Relaxed surfaces of SrTa4O11 (P6322)

Miller indices refer to the conventional cell with roughly a = 6.3 Å, c = 12.3 Å. A slab's termination, or an adsorbate's site, needn't be the most stable one. Unless it was free, the lattice is the bulk crystal's, which may come from another functional.

A (11-20) slab (88 O, 8 Sr and 32 Ta atoms), relaxed in r2SCAN+rVV10 with the first 58 atoms held:
128
Lattice="10.8155 0 0 0 12.3414 0 0 0 29.4744" pbc="T T F"
Ta 3.473 6.171 12.059
Ta 7.342 6.171 12.059
O 3.066 4.265 12.211
O 7.75 8.077 12.211
Ta 0 6.171 12.288
O 4.077 0 12.408
O 6.738 0 12.408
O 0.336 4.265 12.564
O 10.48 8.077 12.564
O 9.013 0.429 13.176
Ta 1.803 3.085 13.176
Sr 9.013 3.085 13.176
O 9.013 5.742 13.176
O 1.803 6.599 13.176
Sr 1.803 9.256 13.176
Ta 9.013 9.256 13.176
O 1.803 11.913 13.176
O 0.336 1.906 13.788
O 10.48 10.435 13.788
O 4.077 6.171 13.944
O 6.738 6.171 13.944
Ta 0 0 14.065
O 3.066 1.906 14.141
O 7.75 10.435 14.141
Ta 3.473 0 14.293
Ta 7.342 0 14.293
O 5.408 0 14.713
O 7.414 1.906 14.722
O 3.401 10.435 14.722
O 2.006 4.265 14.752
O 0 6.171 14.762
O 8.809 8.077 14.752
Ta 1.934 6.171 15.181
Ta 8.881 6.171 15.181
O 8.474 4.265 15.334
O 2.342 8.077 15.334
Ta 5.408 6.171 15.41
O 1.331 0 15.53
O 9.485 0 15.53
O 5.743 4.265 15.687
O 5.072 8.077 15.687
O 3.605 0.429 16.298
Sr 3.605 3.085 16.298
Ta 7.21 3.085 16.298
O 3.605 5.742 16.298
O 7.21 6.599 16.298
Ta 3.605 9.256 16.298
Sr 7.21 9.256 16.298
O 7.21 11.913 16.298
O 5.743 1.906 16.91
O 5.072 10.435 16.91
O 1.331 6.171 17.067
O 9.485 6.171 17.067
Ta 5.408 0 17.187
O 8.474 1.906 17.263
O 2.342 10.435 17.263
Ta 1.934 0 17.415
Ta 8.881 0 17.415
O 3.819 6.143 7.781
O 6.997 6.198 7.781
O 0 6.171 8.486
O 1.967 4.273 8.72
O 8.848 8.068 8.72
Ta 5.408 6.171 8.772
Ta 1.933 6.035 8.939
Ta 8.883 6.306 8.939
O 8.42 4.133 9.036
O 2.395 8.209 9.036
O 5.69 4.254 9.35
O 5.125 8.088 9.35
O 3.483 0.451 10.043
Sr 3.561 3.093 9.997
Sr 7.254 9.248 9.997
O 7.332 11.89 10.043
Ta 7.209 3.289 10.086
O 3.673 5.839 10.148
O 7.142 6.502 10.148
Ta 3.607 9.052 10.086
O 5.816 1.748 10.226
O 4.999 10.593 10.226
Ta 5.408 0 10.879
O 8.481 1.874 10.851
O 9.459 6.116 10.85
O 1.356 6.225 10.85
O 2.335 10.467 10.851
O 0 0 11.024
Ta 8.777 0.007 11.212
Ta 2.039 12.335 11.212
O 1.964 1.912 11.619
O 8.851 10.429 11.619
O 7.328 4.167 11.725
O 3.487 8.174 11.725
O 5.408 6.171 11.872
O 0 0 17.602
O 1.92 2.004 17.75
O 8.895 10.338 17.75
O 7.372 4.258 17.855
O 3.444 8.083 17.855
Ta 3.369 6.164 18.262
Ta 7.446 6.177 18.262
O 5.408 6.171 18.45
O 4.051 0.054 18.624
O 3.073 4.296 18.623
Ta 0 6.171 18.596
O 7.743 8.045 18.623
O 6.764 12.287 18.624
O 0.408 4.422 19.249
O 10.407 7.919 19.249
O 9.081 0.332 19.326
O 1.734 12.01 19.326
Ta 1.801 2.882 19.389
O 8.891 5.72 19.432
O 1.924 6.622 19.432
Ta 9.014 9.46 19.389
Sr 8.969 3.077 19.478
Sr 1.847 9.264 19.478
O 0.283 1.917 20.125
O 10.533 10.424 20.125
O 3.013 2.038 20.438
O 7.803 10.303 20.438
Ta 7.34 0.136 20.536
Ta 3.475 12.206 20.536
Ta 0 0 20.702
O 7.375 1.898 20.755
O 3.44 10.444 20.755
O 5.408 0 20.989
O 9.227 0.028 21.694
O 1.589 12.314 21.694

A (10-10) slab (44 O, 4 Sr and 16 Ta atoms), relaxed in r2SCAN+rVV10:
64
Lattice="6.2443 0 0 0 12.3414 0 0 0 25.4917" pbc="T T F"
O 1.907 7.725 7.494
O 4.337 10.787 7.494
O 5.029 1.9 7.634
O 1.216 4.271 7.634
Sr 0 9.256 8.126
Ta 4.482 0.04 8.297
Ta 1.762 6.131 8.297
O 5.995 6.524 8.256
O 0.25 11.988 8.256
Ta 0 3.085 8.473
O 2.666 0.199 8.903
O 3.578 5.972 8.903
O 0.855 2.021 9.695
O 5.389 4.149 9.695
Ta 5.173 6.236 9.954
Ta 1.071 12.276 9.954
O 4.916 0.009 10.148
O 1.328 6.162 10.148
O 5.463 8.124 10.327
O 0.782 10.388 10.327
O 3.748 6.245 11.542
O 2.496 12.267 11.542
O 0.199 0.502 11.77
O 6.045 5.668 11.77
Ta 0 9.256 11.788
Sr 0 3.085 11.965
O 1.527 8.08 11.986
O 4.717 10.432 11.986
Ta 4.455 0.031 12.126
Ta 1.79 6.14 12.126
O 4.103 1.931 12.408
O 2.141 4.24 12.408
O 5.263 8.101 13.084
O 0.981 10.411 13.084
Ta 4.912 6.201 13.366
Ta 1.333 12.311 13.366
O 1.595 1.909 13.506
O 4.649 4.262 13.506
Sr 3.122 9.256 13.526
Ta 3.122 3.085 13.704
O 2.923 6.673 13.721
O 3.321 11.839 13.721
O 5.619 0.075 13.949
O 0.626 6.096 13.949
O 3.904 1.953 15.165
O 2.34 4.218 15.165
O 4.45 6.18 15.343
O 1.794 12.332 15.343
Ta 4.193 0.066 15.538
Ta 2.051 6.105 15.538
O 2.267 8.192 15.797
O 3.977 10.32 15.797
O 0.456 6.37 16.588
O 5.788 12.142 16.588
Ta 3.122 9.256 17.019
O 3.372 0.353 17.236
O 2.872 5.817 17.236
Ta 4.884 6.21 17.195
Ta 1.36 12.302 17.195
Sr 3.122 3.085 17.366
O 4.338 8.071 17.857
O 1.907 10.442 17.857
O 1.215 1.554 17.998
O 5.029 4.616 17.998

A (21-30) slab (110 O, 10 Sr and 40 Ta atoms), relaxed in r2SCAN+rVV10 with the first 68 atoms held:
160
Lattice="12.3414 0 0 0 16.521 0 0 0 27.3701" pbc="T T F"
Ta 0 6.658 11.492
O 1.906 10.123 11.494
O 8.077 8.759 11.788
Ta 6.171 12.223 11.791
O 8.077 12.605 11.999
O 6.171 2.632 12.144
O 1.906 3.662 12.146
O 4.265 11.946 12.126
O 6.171 6.79 12.176
Ta 6.171 8.769 12.223
O 4.265 9.198 12.295
O 0.429 14.161 12.322
Sr 3.085 14.161 12.322
O 5.742 14.161 12.322
Ta 9.256 14.161 12.322
Ta 0 3.291 12.372
O 4.265 4.818 12.546
O 6.171 0.019 12.647
O 0 8.242 12.679
O 10.435 3.442 12.78
Ta 6.171 4.97 12.954
Ta 3.085 10.621 13.004
O 6.599 10.621 13.004
Sr 9.256 10.621 13.004
O 11.913 10.621 13.004
O 10.435 15.584 13.031
O 0 1.47 13.15
Ta 0 16.013 13.103
O 8.077 4.598 13.18
O 0 5.629 13.182
O 10.435 12.836 13.2
O 1.906 12.177 13.327
Ta 0 12.559 13.536
O 1.906 16.023 13.538
Ta 6.171 1.602 13.834
O 8.077 14.659 13.832
O 8.077 1.984 14.043
O 4.265 1.325 14.17
O 6.171 8.532 14.188
O 1.906 9.562 14.19
O 6.171 12.69 14.22
Ta 6.171 14.669 14.267
O 4.265 15.098 14.339
O 0.429 3.54 14.366
Sr 3.085 3.54 14.366
O 5.742 3.54 14.366
Ta 9.256 3.54 14.366
Ta 0 9.191 14.416
O 4.265 10.718 14.59
O 6.171 5.919 14.691
O 0 14.142 14.723
O 10.435 9.343 14.824
Ta 3.085 0 15.048
O 6.599 0 15.048
Sr 9.256 0 15.048
O 11.913 0 15.048
Ta 6.171 10.87 14.998
O 10.435 4.963 15.075
Ta 0 5.392 15.147
O 10.435 2.215 15.244
O 0 7.371 15.194
O 8.077 10.499 15.224
O 0 11.529 15.226
O 1.906 1.556 15.371
Ta 0 1.938 15.58
O 1.906 5.402 15.582
O 8.077 4.038 15.876
Ta 6.171 7.503 15.878
O 7.808 13.573 7.501
O 4.282 14.115 7.907
O 6.162 11.393 8.046
O 6.132 7.569 8.086
Ta 6.196 13.293 8.219
O 4.252 9.563 8.589
O 11.951 14.233 8.622
O 11.069 0.506 8.68
O 6.155 4.507 8.693
O 1.935 16.514 8.725
Sr 9.322 15.116 8.754
Ta 6.007 9.566 8.884
O 8.207 9.218 8.972
Ta 3.113 15.04 9.049
O 6.537 15.243 8.957
Ta 6.153 6.263 9.421
Ta 0.246 0.689 9.575
O 8.067 2.842 9.859
O 8.071 6.633 9.879
O 4.249 6.035 10.009
O 2.004 13.904 9.996
O 6.09 1.015 10.137
Ta 6.318 3.018 10.137
O 6.168 13.059 10.093
O 4.057 3.314 10.151
O 0.439 8.321 10.204
Sr 3.093 8.266 10.224
Ta 9.056 8.272 10.279
Ta 12.263 13.685 10.279
O 5.749 8.192 10.355
O 12.308 11.785 10.491
O 4.196 15.497 10.454
O 0.142 2.209 10.615
O 6.2 10.524 10.66
O 10.413 13.966 10.738
Ta 6.267 15.787 10.744
O 10.551 6.985 10.778
O 10.435 9.661 10.835
Sr 9.336 4.667 10.875
Ta 3.226 4.693 11.005
O 11.888 4.744 10.995
O 6.581 4.768 11.034
O 1.8 6.167 10.965
O 0.063 16.027 10.999
O 8.142 15.302 11.115
Ta 12.335 9.881 11.152
Ta 6.165 4.28 16.218
O 0.41 9.393 16.337
O 1.971 15.38 16.256
O 7.97 7.993 16.405
O 5.717 9.417 16.375
Ta 9.397 9.468 16.365
O 6.233 14.655 16.371
O 4.264 4.5 16.535
Sr 3.165 9.494 16.495
O 4.243 0.195 16.632
O 4.381 7.176 16.592
Ta 0.097 14.895 16.627
O 0.029 3.637 16.71
O 6.313 11.952 16.755
O 6.138 2.376 16.879
O 10.366 15.185 16.916
O 11.92 5.969 17.015
Ta 6.092 0.476 17.092
Ta 2.885 5.889 17.092
Sr 9.263 5.895 17.146
O 6.61 5.839 17.166
O 10.228 10.847 17.219
Ta 0.148 11.143 17.233
O 12.26 13.146 17.233
O 12.339 1.101 17.277
O 8.175 0.256 17.375
O 10.42 8.126 17.361
O 1.901 7.528 17.491
O 1.896 11.319 17.512
Ta 6.416 13.472 17.795
Ta 12.324 7.898 17.949
Ta 9.284 15.642 18.321
O 2.036 4.943 18.398
O 0.366 15.439 18.413
Ta 12.178 4.595 18.486
O 8.105 14.168 18.645
Sr 3.151 15.566 18.616
O 12.326 9.654 18.677
O 4.898 13.655 18.691
O 5.781 16.449 18.748
O 10.423 4.598 18.781
Ta 0.025 0.867 19.151
O 12.333 2.768 19.324
O 12.303 6.592 19.284
O 10.453 0.046 19.463
O 1.637 0.588 19.87

A (11-22) slab (88 O, 8 Sr and 32 Ta atoms), relaxed in r2SCAN+rVV10:
128
Lattice="10.8155 0 0 0 13.8312 0 0 0 27.173" pbc="T T F"
O 5.315 9.082 7.755
O 7.47 10.693 7.94
O 2.128 8.861 7.967
O 3.611 11.35 8.19
O 6.385 4.142 8.443
O 9.049 8.474 8.444
O 0.093 10.761 8.513
Ta 5.437 10.489 8.738
O 1.915 1.355 8.801
O 3.541 3.663 8.759
O 8.52 1.596 8.882
Ta 2.083 10.383 8.898
Ta 9.019 10.617 8.914
O 5.976 12.635 8.97
O 5.812 1.431 9.186
O 0.085 3.372 9.313
Sr 2.015 6.914 9.336
Ta 7.243 0.111 9.432
Sr 3.679 13.676 9.37
O 8.882 5.163 9.53
O 8.671 12.47 9.515
Ta 5.308 3.339 9.557
Ta 9.011 7.082 9.637
Ta 2.006 2.866 9.731
Ta 9.086 3.156 9.772
O 3.944 9.846 10.113
O 6.536 10.027 10.312
O 1.923 12.028 10.269
O 1.622 9.285 10.546
O 10.562 7.443 10.582
O 3.693 2.177 10.691
O 2.216 4.854 10.78
O 7.654 7.462 10.806
O 9.081 9.959 10.751
O 7.213 3.156 10.867
O 4.965 4.721 10.988
O 7.303 0.277 11.272
O 3.311 7.215 11.33
O 9.553 2.457 11.443
O 1.42 2.287 11.588
Ta 3.377 9.099 11.835
Ta 0.027 9.201 11.796
Ta 7.249 9.233 11.841
O 3.114 13.773 11.938
Ta 3.484 5.352 12.064
Ta 1.799 12.383 12.09
Sr 8.993 12.431 12.139
Sr 7.053 5.418 12.169
O 0.335 13.673 12.205
O 5.316 8.891 12.305
O 0.243 10.998 12.279
O 5.406 1.964 12.476
Ta 7.273 1.964 12.505
Ta 3.412 1.818 12.57
O 3.002 10.853 12.556
O 9.378 8.592 12.846
Ta 10.806 1.698 12.888
O 1.414 8.562 12.89
O 7.402 10.687 12.976
O 3.367 3.69 13.125
O 5.006 6.212 13.245
O 8.94 0.958 13.28
O 7.178 7.817 13.333
O 7.653 3.452 13.586
O 2.245 6.019 13.587
O 1.77 1.653 13.84
O 10.414 3.258 13.929
O 3.532 8.512 13.893
O 8.775 5.78 14.048
O 1.995 12.615 14.197
O 3.971 0.878 14.327
O 6.822 0.908 14.283
Ta 5.398 7.772 14.285
Ta 8.82 7.652 14.603
O 8.41 12.449 14.617
Ta 1.866 7.507 14.668
O 10.814 7.507 14.697
O 10.724 0.579 14.868
O 5.651 12.303 14.894
Sr 1.645 4.052 15.004
O 5.742 9.629 14.968
Sr 3.586 10.871 15.035
Ta 8.892 4.118 15.109
Ta 7.206 10.919 15.083
O 8.522 9.528 15.235
Ta 1.841 0.237 15.332
Ta 8.785 0.371 15.338
Ta 5.434 0.27 15.377
O 6.828 7.183 15.585
O 4.146 7.013 15.73
O 8.719 2.255 15.843
O 1.895 9.194 15.901
O 10.373 4.749 16.185
O 1.806 6.314 16.306
O 2.246 2.009 16.367
O 7.623 4.616 16.393
O 3.674 13.343 16.422
O 9.101 7.293 16.482
O 7.029 0.185 16.627
O 5.154 2.028 16.591
O 7.33 11.273 16.904
O 1.129 13.275 16.861
O 9.352 13.456 17.06
Ta 3.678 6.315 17.401
Ta 7.414 6.604 17.442
Ta 3.604 2.388 17.536
O 3.474 4.307 17.643
Ta 10.716 6.131 17.616
Ta 1.835 9.359 17.741
O 3.264 10.831 17.658
Sr 7.423 2.556 17.837
Sr 9.086 9.625 17.803
O 5.492 6.099 17.86
O 0.404 8.039 17.987
O 0.568 10.666 18.203
O 3.112 7.874 18.291
Ta 3.611 12.685 18.259
Ta 7.49 12.919 18.275
O 8.948 5.807 18.414
O 7.323 8.115 18.372
Ta 0.029 12.813 18.435
O 3.641 0.996 18.729
O 0.977 5.328 18.73
O 5.501 12.541 18.66
O 9.019 11.952 18.983
O 7.536 0.61 19.206
O 2.062 12.609 19.233
O 10.723 0.389 19.418

A (11-20) slab (132 O, 12 Sr and 48 Ta atoms), relaxed in r2SCAN+rVV10 with the first 60 atoms held:
192
Lattice="10.8155 0 0 0 12.3414 0 0 0 35.7187" pbc="T T F"
O 0 6.171 14.762
Ta 1.934 6.171 15.181
Ta 8.881 6.171 15.181
O 8.474 4.265 15.334
O 2.342 8.077 15.334
Ta 5.408 6.171 15.41
O 1.331 0 15.53
O 9.485 0 15.53
O 5.743 4.265 15.687
O 5.072 8.077 15.687
O 3.605 0.429 16.298
Sr 3.605 3.085 16.298
Ta 7.21 3.085 16.298
O 3.605 5.742 16.298
O 7.21 6.599 16.298
Ta 3.605 9.256 16.298
Sr 7.21 9.256 16.298
O 7.21 11.913 16.298
O 5.743 1.906 16.91
O 5.072 10.435 16.91
O 1.331 6.171 17.067
O 9.485 6.171 17.067
Ta 5.408 0 17.187
O 8.474 1.906 17.263
O 2.342 10.435 17.263
Ta 1.934 0 17.415
Ta 8.881 0 17.415
O 0 0 17.835
O 2.006 1.906 17.844
O 8.809 10.435 17.844
O 7.414 4.265 17.875
O 5.408 6.171 17.884
O 3.401 8.077 17.875
Ta 3.473 6.171 18.304
Ta 7.342 6.171 18.304
O 3.066 4.265 18.456
Ta 0 6.171 18.532
O 7.75 8.077 18.456
O 4.077 0 18.652
O 6.738 0 18.652
O 0.336 4.265 18.809
O 10.48 8.077 18.809
O 9.013 0.429 19.42
Ta 1.803 3.085 19.42
Sr 9.013 3.085 19.42
O 9.013 5.742 19.42
O 1.803 6.599 19.42
Sr 1.803 9.256 19.42
Ta 9.013 9.256 19.42
O 1.803 11.913 19.42
O 0.336 1.906 20.032
O 10.48 10.435 20.032
O 4.077 6.171 20.189
O 6.738 6.171 20.189
Ta 0 0 20.309
O 3.066 1.906 20.385
O 7.75 10.435 20.385
Ta 3.473 0 20.537
Ta 7.342 0 20.537
O 5.408 0 20.957
O 3.807 6.137 7.771
O 7.008 6.204 7.771
O 0 6.171 8.453
O 1.976 4.262 8.7
Ta 5.408 6.171 8.748
O 8.84 8.079 8.7
Ta 1.933 6.025 8.913
Ta 8.882 6.317 8.913
O 8.422 4.165 9.042
O 2.393 8.177 9.042
O 5.694 4.263 9.329
O 5.122 8.079 9.329
O 3.462 0.457 9.997
Sr 3.567 3.062 9.968
Sr 7.249 9.28 9.968
O 7.354 11.885 9.997
Ta 7.214 3.304 10.088
Ta 3.602 9.037 10.088
O 5.814 1.758 10.192
O 3.702 5.81 10.154
O 7.113 6.532 10.154
O 5.002 10.584 10.192
O 0 0 10.761
Ta 5.408 0 10.834
O 8.478 1.886 10.821
O 1.353 6.178 10.819
O 9.462 6.164 10.819
O 2.338 10.455 10.821
Ta 8.837 0.003 11.123
Ta 1.979 12.339 11.123
O 1.932 1.908 11.597
O 8.884 10.433 11.597
O 7.32 4.215 11.707
O 3.495 8.126 11.707
O 5.408 6.171 11.961
Ta 3.503 6.099 12.059
Ta 7.312 6.243 12.059
O 3.116 4.2 12.238
Ta 0 6.171 12.232
O 7.7 8.141 12.238
O 6.715 0.047 12.352
O 4.1 12.295 12.352
O 0.336 4.255 12.547
O 10.48 8.086 12.547
O 9.071 0.392 13.06
Sr 9.019 3.093 13.142
Sr 1.796 9.248 13.142
O 1.745 11.949 13.06
Ta 1.779 3.092 13.162
O 9.008 5.742 13.158
O 1.807 6.599 13.158
Ta 9.036 9.25 13.162
O 0.307 1.877 13.784
O 10.508 10.465 13.784
O 4.006 6.154 14.033
O 6.809 6.188 14.033
O 3.051 1.871 14.125
O 7.765 10.47 14.125
Ta 0 0 14.168
Ta 3.496 0 14.24
Ta 7.319 0 14.24
O 5.408 0 14.669
O 7.457 1.883 14.708
O 3.359 10.458 14.708
O 1.98 4.242 14.76
O 8.836 8.099 14.76
O 7.388 1.929 20.959
O 2.049 4.288 21.011
O 8.767 8.054 21.011
O 3.428 10.413 20.959
O 0 6.171 21.05
Ta 1.911 6.171 21.478
Ta 8.904 6.171 21.478
O 8.459 4.299 21.593
Ta 5.408 6.171 21.55
O 2.357 8.042 21.593
O 9.414 0.017 21.685
O 1.401 12.324 21.685
O 5.715 4.294 21.935
O 5.1 8.047 21.935
O 3.6 0.429 22.561
Sr 3.612 3.077 22.577
Ta 7.187 3.079 22.557
Ta 3.629 9.262 22.557
Sr 7.204 9.264 22.577
O 7.215 11.913 22.561
O 3.663 5.778 22.659
O 7.153 6.563 22.659
O 5.743 1.916 23.171
O 5.072 10.426 23.171
O 1.307 6.124 23.367
O 9.508 6.217 23.367
Ta 5.408 0 23.487
O 8.523 1.97 23.48
O 2.292 10.371 23.48
Ta 8.911 0.072 23.66
Ta 1.905 12.269 23.66
O 0 0 23.757
O 1.912 1.956 24.011
O 8.903 10.386 24.011
O 7.339 4.263 24.122
O 3.476 8.079 24.122
Ta 3.429 6.168 24.596
Ta 7.387 6.173 24.596
O 4.055 0.007 24.9
O 3.07 4.285 24.898
Ta 0 6.171 24.884
O 7.746 8.057 24.898
O 6.761 12.334 24.9
O 5.408 6.171 24.958
O 0.406 4.413 25.527
O 10.41 7.928 25.527
O 9.11 0.361 25.565
Ta 1.806 2.867 25.631
Ta 9.009 9.475 25.631
O 1.705 11.98 25.565
O 8.869 5.714 25.722
O 1.946 6.628 25.722
Sr 8.975 3.109 25.751
Sr 1.841 9.232 25.751
O 0.286 1.908 26.39
O 10.53 10.433 26.39
O 3.014 2.006 26.677
O 7.801 10.336 26.677
Ta 7.341 0.146 26.806
Ta 3.474 12.195 26.806
Ta 0 0 26.97
O 7.384 1.908 27.019
O 3.432 10.433 27.019
O 5.408 0 27.266
O 9.215 0.033 27.948
O 1.6 12.308 27.948
